Relaxed surfaces of LiSbP2O8 (C2/m)

Miller indices refer to the conventional cell with roughly a = 8.0 Å, b = 5.2 Å, c = 7.3 Å, beta = 97.4°. A slab's termination, or an adsorbate's site, needn't be the most stable one. Unless it was free, the lattice is the bulk crystal's, which may come from another functional.

A (001) slab (4 Li, 32 O, 8 P and 4 Sb atoms), relaxed in r2SCAN with the first 18 atoms held:
48
Lattice="5.2206 0 0 0 8.0273 0 0 0 28.6979" pbc="T T F"
O 1.359 0.235 12.162
O 3.861 0.235 12.162
O 1.251 4.249 12.162
O 3.969 4.249 12.162
P 0 3.313 12.322
P 2.61 7.327 12.322
O 0 2.619 13.616
O 2.61 6.633 13.616
Li 0 0.937 14.349
Li 2.61 4.951 14.349
O 2.61 3.269 15.082
O 0 7.282 15.082
P 2.61 2.575 16.376
P 0 6.589 16.376
O 1.359 1.639 16.536
O 3.861 1.639 16.536
O 1.251 5.653 16.536
O 3.969 5.653 16.536
Li 0 0.238 7.729
O 2.61 2.134 7.708
O 0 6.436 7.917
P 2.61 1.618 9.074
P 0 5.674 9.182
O 1.334 0.695 9.307
O 3.887 0.695 9.307
O 1.242 4.743 9.336
O 3.979 4.743 9.336
O 2.61 2.573 10.306
O 0 6.576 10.463
Sb 2.61 4.486 10.717
Sb 0 0.467 10.771
O 0 2.392 11.06
O 2.61 6.414 11.062
O 2.61 3.496 17.638
O 0 7.501 17.636
Sb 2.61 5.421 17.927
Sb 0 1.401 17.981
O 2.61 7.339 18.235
O 0 3.315 18.392
O 1.369 1.144 19.362
O 3.852 1.144 19.362
O 1.277 5.193 19.39
O 3.944 5.193 19.39
P 2.61 0.214 19.516
P 0 4.27 19.624
O 2.61 7.479 20.781
O 0 3.754 20.99
Li 2.61 5.65 20.969

A (112) slab (5 Li, 40 O, 10 P and 5 Sb atoms), relaxed in r2SCAN:
60
Lattice="4.7878 0 0 0.1191 11.7384 0 0 0 28.123" pbc="T T F"
O 1.633 11.424 7.084
O 2.064 5.807 7.881
O 2.909 3.422 7.995
P 2.003 0.23 8.337
O 3.495 0.781 8.264
Li 2.658 7.439 8.343
P 2.1 4.603 8.75
O 0.589 4.043 8.778
Sb 4.329 2.434 8.856
O 1.22 1.46 8.958
O 2.191 10.904 9.502
O 3.553 8.012 9.799
O 2.633 4.73 10.133
O 3.879 2.35 10.731
O 0.746 9.039 10.931
O 4.727 0.031 11.021
P 4.073 8.515 11.077
Sb 1.671 10.712 11.366
Li 3.709 4.839 11.6
O 3.282 9.678 11.745
P 3.946 1.153 11.758
O 2.477 0.644 11.912
O 4.13 7.374 12.162
O 0.565 4.576 12.51
O 4.508 1.631 13.023
O 1.137 10.57 13.281
O 2.651 5.573 13.524
O 1.998 8.265 13.662
P 1.178 5.048 13.76
Li 1.156 1.377 14.062
Sb 3.609 7.246 14.062
P 1.253 9.444 14.363
O 0.433 6.227 14.461
O 4.567 8.918 14.599
O 1.294 3.921 14.842
O 2.592 1.122 15.1
O 1.866 9.916 15.613
O 3.089 7.117 15.961
O 4.622 2.109 16.211
P 3.154 1.6 16.365
O 3.937 4.814 16.378
Li 3.51 9.653 16.523
Sb 0.76 3.779 16.757
P 3.146 5.977 17.046
O 2.373 2.722 17.102
O 1.685 5.452 17.192
O 3.221 0.403 17.392
O 4.586 9.761 17.99
O 3.666 6.48 18.324
O 0.24 3.588 18.621
O 1.092 1.293 19.165
Sb 2.771 0.319 19.267
O 1.842 10.449 19.345
P 0.331 9.889 19.373
P 0.309 2.523 19.786
Li 4.561 7.053 19.78
O 3.604 1.972 19.859
O 4.31 11.069 20.128
O 0.367 8.684 20.242
O 0.798 3.068 21.04

A (10-1) slab (4 Li, 32 O, 8 P and 4 Sb atoms), relaxed in r2SCAN with the first 22 atoms held:
48
Lattice="5.2206 0 0 0 10.1114 0 0 0 25.3976" pbc="T T F"
O 1.359 9.044 10.441
O 3.861 9.044 10.441
O 2.61 1.112 10.583
P 2.61 9.814 10.996
Li 2.61 2.814 11.268
Sb 0 7.87 11.268
P 2.61 5.926 11.54
O 2.61 4.517 11.953
O 1.359 6.696 12.095
O 3.861 6.696 12.095
O 2.61 9.559 12.534
O 0 8.995 12.863
O 1.251 1.747 13.302
O 3.969 1.747 13.302
O 0 3.927 13.444
P 0 2.518 13.857
Sb 2.61 0.573 14.13
Li 0 5.629 14.13
P 0 8.74 14.402
O 0 7.331 14.815
O 1.251 9.51 14.957
O 3.969 9.51 14.957
O 1.315 3.842 7.233
O 3.911 6.221 7.556
O 1.251 6.398 7.634
O 5.046 8.456 7.765
P 5.138 7.031 8.131
O 0.323 1.783 8.419
P 0.402 3.255 8.418
Sb 2.522 5.055 8.374
O 4.134 3.81 8.543
Li 0.025 10.108 8.545
O 1.287 3.91 9.572
O 5.178 6.758 9.68
O 2.651 6.161 9.999
O 0.04 2.283 15.398
O 2.567 1.686 15.718
O 3.897 4.533 15.826
O 1.524 4.634 16.855
Li 2.636 8.447 16.853
Sb 5.133 3.388 17.023
P 3.012 5.188 16.98
O 2.933 6.66 16.978
P 2.528 1.412 17.266
O 2.435 10.098 17.633
O 3.861 2.045 17.764
O 1.301 2.222 17.842
O 3.925 4.601 18.165

A (11-1) slab (6 Li, 48 O, 12 P and 6 Sb atoms), relaxed in r2SCAN with the first 26 atoms held:
72
Lattice="8.2612 0 0 -1.3399 9.4814 0 0 0 25.8509" pbc="T T F"
Sb 4.62 3.924 10.997
Sb 3.95 8.665 10.997
O 6.374 4.723 11.444
O 5.704 9.463 11.444
O 5.062 2.356 12.072
O 4.392 7.096 12.072
O 0.383 4.353 12.464
O -0.287 9.094 12.464
O 4.396 0.003 12.559
O 3.726 4.744 12.559
P 7.927 0.003 12.742
P 7.257 4.744 12.742
Li 1.65 3.108 12.925
Li 0.98 7.848 12.925
P 4.303 1.471 13.109
P 3.634 6.212 13.109
O 7.834 1.471 13.292
O 7.164 6.212 13.292
O 2.916 1.862 13.387
O 2.246 6.603 13.387
O 6.499 3.86 13.779
O 5.829 8.6 13.779
O 5.187 1.493 14.407
O 4.517 6.234 14.407
Sb 6.94 2.291 14.854
Sb 6.27 7.032 14.854
Sb 2.808 1.334 7.366
O 4.787 1.538 7.605
O 3.62 6.605 7.749
O 2.775 3.325 8.053
O 1.807 8.865 8.115
O 6.023 5.938 8.209
O 2.279 6.389 8.319
O 7.038 1.234 8.686
P 5.635 1.632 8.898
P 4.792 6.397 8.857
Li -0.506 5.376 9.038
P 1.564 7.677 9.019
O 1.69 1.511 9.136
O 0.177 7.206 9.228
P 1.906 3.097 9.318
O 0.669 3.889 9.439
O 5.496 3.088 9.456
O 4.951 7.803 9.528
Li 0.116 0.378 9.586
O 4.857 0.738 9.93
O 4.147 5.464 9.906
O 2.241 7.886 10.431
O 2.816 3.197 10.612
O -0.187 7.759 15.239
O 0.388 3.07 15.42
O 7.373 0.736 15.921
O 6.743 5.492 15.945
Li 3.854 1.097 16.265
O 5.939 3.153 16.323
O 1.96 7.067 16.412
O 5.395 7.868 16.395
P 0.723 7.859 16.533
O 2.453 3.75 16.623
O 0.939 9.445 16.715
P 1.066 3.279 16.832
Li 3.135 5.58 16.813
P 6.099 4.559 16.993
P 5.255 9.324 16.953
O 5.192 0.241 17.165
O 0.35 4.567 17.532
O 4.867 5.018 17.642
O 0.822 2.091 17.736
O -0.145 7.631 17.798
O 7.271 4.351 18.102
O 6.104 9.418 18.246
Sb 1.161 0.14 18.484

A (31-2) slab (6 Li, 48 O, 12 P and 6 Sb atoms), relaxed in r2SCAN with the first 32 atoms held:
72
Lattice="8.2612 0 0 0.9796 8.7449 0 0 0 28.8188" pbc="T T F"
O 4.849 1.051 11.707
P 3.634 7.357 12.159
O 2.246 7.831 12.237
O 3.726 5.797 12.313
O 7.164 7.438 12.324
O 8.645 5.404 12.4
P 7.257 5.878 12.478
O 5.062 3.439 12.93
O 4.517 7.949 13.315
Sb 5.29 0.118 13.364
O 7.043 1.031 13.413
Li 1.65 4.49 13.364
O 6.499 5.541 13.798
P 4.303 3.103 14.25
O 2.916 3.576 14.328
O 4.396 1.542 14.404
O 7.834 3.183 14.415
O 1.053 1.149 14.491
P 7.927 1.623 14.569
O 6.711 7.929 15.021
O 5.187 3.694 15.406
Li 2.32 0.235 15.455
Sb 6.94 4.608 15.455
O 8.693 5.521 15.504
O 7.168 1.287 15.889
P 5.953 7.593 16.341
O 4.565 8.066 16.419
O 6.046 6.032 16.495
O 1.222 7.674 16.506
O 2.703 5.64 16.582
P 1.315 6.113 16.659
O 7.381 3.674 17.111
O 4.263 5.367 7.054
O 4.087 7.513 8.177
P 4.802 5.935 8.29
O 6.254 6.019 8.622
O 2.964 2.143 8.727
O 5.124 0.634 9.325
Li 7.593 4.778 9.286
Sb 3.228 0.231 9.389
O 0.844 3.445 9.561
O 4.045 5.277 9.565
P 2.042 2.671 9.916
O 5.553 2.954 10.232
O 1.807 1.18 10.514
P 5.795 1.438 10.494
O 7.213 1.096 10.609
O 4.407 7.69 10.854
O 2.893 3.361 11.053
Sb 4.597 4.396 11.201
O 6.393 5.257 11.327
Li 0.264 0.494 11.712
Li 3.705 4.232 17.107
O 6.817 8.213 17.492
Sb 7.633 0.33 17.618
O 1.076 1.364 17.766
O 8.803 5.781 17.965
O 5.017 3.63 18.209
P 6.435 3.288 18.324
O 2.162 3.546 18.305
O 6.677 1.771 18.587
P 1.927 2.055 18.903
O 3.125 1.28 19.257
O 9.165 8.194 19.253
Sb 0.741 4.494 19.43
O 7.107 4.092 19.493
Li 5.617 8.693 19.533
O 1.005 2.583 20.092
O 6.956 7.452 20.197
P 8.408 7.536 20.528
O 0.862 5.957 20.642
O 8.947 8.104 21.765

A (201) slab (8 Li, 64 O, 16 P and 8 Sb atoms), relaxed in r2SCAN with the first 42 atoms held:
96
Lattice="9.1265 0 0 -2.9863 10.0051 0 0 0 27.5143" pbc="T T F"
O 1.559 1.771 11.443
O 0.781 4.376 11.443
O 0.066 6.774 11.443
O -0.712 9.378 11.443
P 6.515 1.945 11.9
O 8.009 2.391 11.857
P 5.022 6.947 11.9
O 6.516 7.393 11.857
Li 3.279 3.703 12.103
Li 1.786 8.705 12.103
O 0.042 0.012 12.348
P 1.535 0.458 12.305
O -1.452 5.015 12.348
P 0.042 5.461 12.305
O 6.492 0.632 12.762
O 5.776 3.03 12.762
O 4.999 5.635 12.762
O 4.283 8.032 12.762
O 2.182 0.651 13.61
O 0.688 5.654 13.61
Sb 6.38 4.628 13.757
Sb 4.887 9.631 13.757
O 2.945 3.603 13.905
O 1.452 8.606 13.905
O 8.477 1.225 14.752
O 7.762 3.622 14.752
O 6.984 6.227 14.752
O 6.268 8.625 14.752
P 3.591 3.796 15.209
O 5.085 4.242 15.166
P 2.098 8.799 15.209
O 3.592 9.245 15.166
Li 1.848 0.552 15.411
Li 0.355 5.554 15.411
P 7.738 2.31 15.614
P 6.245 7.312 15.614
O 6.244 1.864 15.657
O 4.751 6.866 15.657
O 3.568 2.483 16.071
O 2.852 4.881 16.071
O 2.075 7.486 16.071
O 1.359 9.884 16.071
Sb 2.806 0.832 7.061
O -1.258 5.184 7.192
O 5.848 9.902 7.289
O 6.361 4.663 7.516
O 1.198 9.613 7.675
O 3.619 2.246 8.162
O 3.358 4.739 8.283
O 2.293 7.517 8.413
P 0.236 0.051 8.644
O 1.759 0.454 8.679
P 7.389 4.946 8.665
Li 3.633 6.446 8.914
O -0.124 7.895 8.944
P 1.356 8.557 8.862
O 1.429 3.266 8.998
P 3.032 3.488 8.997
O 7.919 3.763 9.401
O 8.664 1.166 9.503
O 7.09 6.118 9.539
O 6.341 8.752 9.526
Li 4.352 1.261 9.892
O 1.61 9.294 10.153
Sb 0.208 2.748 10.436
O 3.563 3.263 10.378
Sb -1.327 7.81 10.443
O 5.915 1.77 10.581
O 4.336 6.729 10.623
O 8.338 2.484 16.933
O -2.196 7.531 16.892
O 1.564 0.991 17.136
Sb 4.919 1.506 17.079
Sb 3.468 6.45 17.071
O 0.53 4.965 17.361
Li 0.775 2.993 17.622
O 5.589 3.088 18.011
O 4.926 5.508 17.988
O 4.177 8.142 17.976
O 6.335 0.492 18.114
P 2.094 0.766 18.517
O 3.698 0.988 18.517
O 2.264 6.365 18.57
Li -1.492 7.814 18.6
P 0.785 5.703 18.652
O 3.368 3.8 18.835
P 3.878 9.313 18.849
P 4.89 4.204 18.871
O -0.153 6.742 19.101
O -1.217 9.521 19.232
O 1.508 2.008 19.352
O 0.943 4.646 19.839
O 4.906 9.597 19.998
O 5.419 4.357 20.225
O 3.398 9.075 20.322
Sb 2.321 3.422 20.453

A (111) slab (8 Li, 64 O, 16 P and 8 Sb atoms), relaxed in r2SCAN with the first 42 atoms held:
96
Lattice="8.95 0 0 -2.2047 9.3184 0 0 0 28.7699" pbc="T T F"
O 1.466 0.415 11.882
O 6.319 0.853 11.933
O 0.364 5.074 11.882
O 5.217 5.512 11.933
P 2.578 1.469 12.175
P 1.475 6.128 12.175
O 1.817 2.796 12.531
O 0.715 7.455 12.531
Sb -0.093 3.307 12.574
O 6.947 3.817 12.616
Sb -1.195 7.966 12.574
O 5.845 8.477 12.616
P 7.289 0.485 12.972
P 6.187 5.144 12.972
O 3.548 1.101 13.214
O 2.445 5.76 13.214
O 8.401 1.539 13.265
O 7.298 6.198 13.265
O 6.59 0.215 14.352
O 0.231 3.943 14.417
Li 2.859 4.409 14.385
O 5.488 4.874 14.352
O -0.871 8.603 14.417
Li 1.757 9.068 14.385
O 7.371 2.619 15.504
O 6.268 7.278 15.504
O 3.274 3.058 15.555
O 2.171 7.717 15.555
P -0.468 3.673 15.798
P -1.57 8.332 15.798
O 8.824 0.341 16.154
Sb 6.914 0.852 16.196
O 5.004 1.363 16.239
O 7.722 5 16.154
Sb 5.812 5.511 16.196
O 3.902 6.022 16.239
P 4.244 2.69 16.595
P 3.141 7.349 16.595
O 0.502 3.305 16.837
O -0.6 7.964 16.837
O 5.355 3.744 16.888
O 4.253 8.403 16.888
O 4.19 8.265 6.994
Li 5.538 6.761 7.221
O 5.034 4.698 7.303
O 2.129 7.1 7.79
O 3.434 2.794 7.998
O 4.562 0.318 8.125
P 3.25 8.271 8.132
O 8.082 2.963 8.242
O 7.001 7.592 8.248
P 4.521 3.937 8.466
Sb 3.014 1.149 8.966
O 1.088 1.519 8.964
Sb 1.816 5.733 9.088
O -0.084 6.158 9.113
P 0.18 2.797 9.231
O 3.599 5.012 9.282
P -0.905 7.497 9.276
O 0.207 8.608 9.31
O 1.277 3.914 9.374
O 5.384 3.299 9.489
O 3.764 8.009 9.507
Li 6.358 2.269 10.623
O -0.406 2.641 10.71
Li 4.43 6.679 10.688
O -1.515 7.401 10.716
O 3.319 1.697 10.797
O 2.175 6.448 10.835
O 2.442 7.029 17.935
O 3.502 2.461 17.972
O 7.227 1.517 18.06
Li 0.464 1.89 18.147
O 6.132 6.076 18.054
Li 0.187 6.798 18.082
O 1.437 0.859 19.281
O 0.852 5.468 19.263
O 5.544 0.244 19.396
P 6.641 1.362 19.539
O 4.41 4.868 19.46
P 5.522 5.979 19.494
O 1.018 8.465 19.488
O 4.7 7.319 19.657
Sb 2.8 7.743 19.682
O 5.733 2.64 19.805
Sb 3.808 3.009 19.804
P 2.3 0.222 20.304
O 7.689 1.195 20.528
O 6.566 5.885 20.522
O 2.259 3.841 20.645
P 1.367 5.205 20.638
O 3.388 1.365 20.772
O 2.487 6.377 20.98
Li -0.921 6.715 21.549
O -0.417 8.778 21.467
O 0.427 5.212 21.776

A (110) slab (3 Li, 24 O, 6 P and 3 Sb atoms), relaxed in r2SCAN with the first 12 atoms held:
36
Lattice="4.7878 0 0 -0.7856 7.227 0 0 0 29.0146" pbc="T T F"
O 2.094 1.98 13.144
P 3.952 4.987 13.072
O -0.066 3.694 13.482
O -0.254 6.251 13.541
O 2.486 4.789 13.598
Sb 1.549 3.304 14.507
Li 1.156 6.918 14.507
O 0.612 1.819 15.417
O 3.352 0.357 15.474
O 3.164 2.914 15.533
P 3.933 1.621 15.943
O 1.004 4.628 15.871
O 1.8 4.921 7.072
P 2.197 5.065 8.464
O 3.008 3.672 8.886
O 2.967 6.194 9.068
O 0.823 4.998 9.42
Li -0.206 6.749 9.846
Sb -0.381 3.692 10.201
O 1.575 0.547 11.095
O 3.554 2.133 11.116
O 1.261 3.076 11.055
O 3.833 4.976 11.514
P 2.074 1.844 11.568
P 1.023 4.764 17.447
O 4.052 1.633 17.5
O -0.457 4.475 17.899
O 1.523 6.061 17.92
O 1.836 3.533 17.96
Sb 3.479 2.916 18.814
Li 2.518 7.086 19.169
O 2.274 1.61 19.595
O 0.131 0.414 19.947
O 0.089 2.937 20.129
P 0.9 1.543 20.551
O 1.298 1.687 21.942

A (20-1) slab (6 Li, 48 O, 12 P and 6 Sb atoms), relaxed in r2SCAN with the first 30 atoms held:
72
Lattice="8.2612 0 0 3.2991 9.9063 0 0 0 25.3547" pbc="T T F"
Li 2.32 1.979 10.832
O 7.168 3.115 10.782
Li 3.969 6.932 10.832
O 8.818 8.068 10.782
O 5.732 0.842 10.882
O 7.381 5.796 10.882
O 3.586 1.557 12.091
O 5.235 6.51 12.091
P 4.973 1.095 12.221
P 6.623 6.048 12.221
O 8.504 1.238 12.336
O 9.363 3.817 12.336
O 10.154 6.191 12.336
O 11.013 8.77 12.336
Sb 7.61 2.968 12.677
Sb 9.259 7.921 12.677
O 5.857 2.119 13.019
O 6.716 4.699 13.019
O 7.506 7.073 13.019
O 8.365 9.652 13.019
P 1.985 4.841 13.134
P 3.635 9.795 13.134
O 3.373 4.379 13.264
O 5.022 9.332 13.264
O 7.838 0.141 14.473
Li 4.639 3.958 14.523
O 9.488 5.094 14.473
Li 6.289 8.911 14.523
O 8.051 2.821 14.573
O 9.701 7.774 14.573
O 7.086 8.605 7.017
O 4.955 2.479 7.486
O 3.081 4.249 7.913
O 4.776 9.36 7.989
P 6.186 8.932 8.125
Li 11.374 9.83 8.277
P 4.352 3.695 8.355
O 5.368 4.961 8.537
O 7.935 4.189 8.644
O 8.757 6.788 8.633
O 9.461 9.272 8.642
O 7.144 1.736 8.735
Sb 5.215 1.167 9.016
Sb 7.031 5.905 8.988
O 3.547 0.179 9.108
O 6.081 7.587 9.128
P 9.557 7.895 9.414
P 7.977 2.851 9.463
O 1.094 2.374 9.619
O 2.724 7.537 9.551
O 4.403 2.894 9.735
O 4.205 7.996 15.62
O 7.514 8.515 15.736
O 5.884 3.353 15.803
P 7.312 2.994 15.941
P 8.892 8.039 15.892
O 1.762 0.805 16.247
O 2.527 3.303 16.227
Sb 3.393 9.723 16.339
Sb 9.839 4.984 16.367
O 9.726 9.154 16.62
O 7.408 1.618 16.712
O 8.112 4.102 16.722
O 8.934 6.7 16.711
O 3.24 5.929 16.817
P 4.256 7.194 17
Li 5.496 1.059 17.078
P 2.422 1.958 17.23
O 3.832 1.529 17.366
O 5.527 6.641 17.442
O 3.653 8.411 17.868
O 1.522 2.284 18.338
